Relaxed structures: I4/mmm In(001) on F-43m InSb(100)

4 cells of In(001) on 2 of InSb(100), with [010] along [001]; the film is strained by −1.3% and −1.3% in the plane and +3.1% along its normal. The learned potential PET-MAD placed the film on the substrate, for up to three pairs of terminations. DFT then relaxed up to 6 Å on each side of the interface, with the rest of the substrate held and the rest of the film rigid, and the same atoms of each slab alone.

The interface (In34Sb14), relaxed in r2SCAN+rVV10:
48
Lattice="4.6157 4.6157 0 -4.6157 4.6157 0 0 0 46.08" pbc="T T F"
Sb -0.364 2.307 6.873
In -2.288 6.902 6.897
Sb 0.401 6.923 6.875
In -4.61 4.614 8.569
In 0.002 4.613 8.567
Sb -2.303 4.629 10.226
Sb 2.312 4.602 10.223
In -2.308 2.308 11.84
In 2.308 2.308 11.84
Sb 0 2.308 13.472
Sb 0 6.923 13.472
In 0 0 15.103
In 0 4.616 15.103
Sb -2.308 4.616 16.735
Sb 2.308 4.616 16.735
In -2.308 2.308 18.367
In 2.308 2.308 18.367
Sb 0 2.308 19.999
Sb 0 6.923 19.999
In 0 0 21.631
In 0 4.616 21.631
Sb -2.289 4.611 23.257
Sb 2.287 4.611 23.258
In 2.295 2.302 24.897
In 2.294 6.919 24.897
Sb -0.013 1.905 26.529
Sb -0.013 7.343 26.522
In 0.019 4.623 27.5
In 0.049 1.921 29.534
In 0.045 7.268 29.526
In -2.103 4.584 29.645
In 2.182 4.589 29.589
In -2.24 2.24 31.905
In -2.222 6.923 31.902
In 0.052 4.571 32.068
In -4.505 4.588 32.187
In 0.086 2.257 34.536
In -2.222 4.565 34.536
In 2.394 4.565 34.536
In 0.086 6.873 34.536
In -2.222 2.251 36.926
In -4.53 4.559 36.926
In 0.086 4.559 36.926
In -2.222 6.867 36.926
In 0.086 2.255 39.33
In -2.222 4.563 39.33
In 2.393 4.563 39.33
In 0.086 6.87 39.33

The strained slab of I4/mmm In(001) alone (In20), relaxed in r2SCAN+rVV10:
20
Lattice="4.6157 4.6157 0 -4.6157 4.6157 0 0 0 23.04" pbc="T T F"
In 0.08 2.237 6.617
In -2.228 4.545 6.617
In 2.388 4.545 6.617
In 0.08 6.853 6.617
In -2.228 2.238 9.063
In -4.536 4.545 9.063
In 0.08 4.545 9.063
In -2.228 6.853 9.063
In 0.081 2.237 11.519
In -2.226 4.545 11.519
In 2.389 4.545 11.519
In 0.081 6.853 11.519
In -2.227 2.231 13.91
In -4.535 4.539 13.91
In 0.081 4.539 13.91
In -2.227 6.847 13.91
In 0.081 2.235 16.314
In -2.227 4.543 16.314
In 2.389 4.543 16.314
In 0.081 6.85 16.314
